Crystal record: NaFeI4 (I-4)

NaFeI4 was built from AgFeI4 (I-4; itself a constructed crystal) by replacing Ag by Na.

Method
r2SCAN: meta-GGA DFT (our DFT code), gave the structure
HSE06: hybrid DFT (VASP), at the r2SCAN geometry
PBEsol: plane-wave DFT (our DFT code), relaxed for itself

Computing times, on virtual CPUs of a shared AMD EPYC server
Method | k-points | One run
r2SCAN (our DFT code) | 8×8×8 | 4.6 min on 4 CPUs
PBEsol (our DFT code) | 8×8×8 | 1.9 min on 2 CPUs
TASK (VASP) | 8×8×8 | not given
r2SCAN (our DFT code, second run) | 8×8×8 | 4 min on 2 CPUs
HSE06 (VASP) | 3×3×3 | not given
One run is the wall time to compute the 6-atom cell from scratch, at fixed geometry with those k-points, plus any analysis of its bands, orbitals and charges, which differs between methods. Semilocal runs correct the energies, forces and stresses of HSE06 (VASP) for a coarse k-mesh, and a single run's time leaves them out.

Spin-orbit coupling is left out of the properties listed below, though the crystal holds I. The formation energy's elemental references include the I2 molecule. The HSE06 k-mesh is coarse, which can put its gap about 0.05 eV off. Bulk NaFeI4 was computed with parallel spins. At its relaxed geometry under PBEsol, the lower of two antiparallel starts ends about 30 meV per magnetic atom lower, so the moment, gap and stability given are not the ground state's.

Properties
Property | Method and value
Band gap (eV) | r2SCAN gives 1.25, HSE06 gives 2.27, PBEsol gives 0.42
Formation energy (eV/atom) | r2SCAN gives −0.860, PBEsol gives −0.659
Spin moment per atom (μB) | r2SCAN gives 0.83, HSE06 gives 0.83, PBEsol gives 0.83
Volume per atom (Å³) | r2SCAN gives 45.97, PBEsol gives 43.24
Highest TO phonon at Γ (cm⁻¹) | r2SCAN gives 237, PBEsol gives 239

In r2SCAN the valence edge is mainly I p; the conduction edge is mainly Fe d. PBEsol+DMFT in the program w2dynamics has no result, as it moved more charge than its fixed density allows.

Stability
At 0 K, r2SCAN finds no imaginary vibration at the zone centre.

Structure
The crystal is tetragonal (I-4). Its primitive cell in extended XYZ format, in Å:
6
Lattice="-3.4294 3.4294 5.8625 3.4294 -3.4294 5.8625 3.4294 3.4294 -5.8625" pbc="T T T"
Fe 3.429 0 2.931
Na 0 0 0
I 1.751 -1.308 4.35
I 2.121 1.678 1.512
I 1.678 4.738 -1.512
I 1.308 1.751 7.375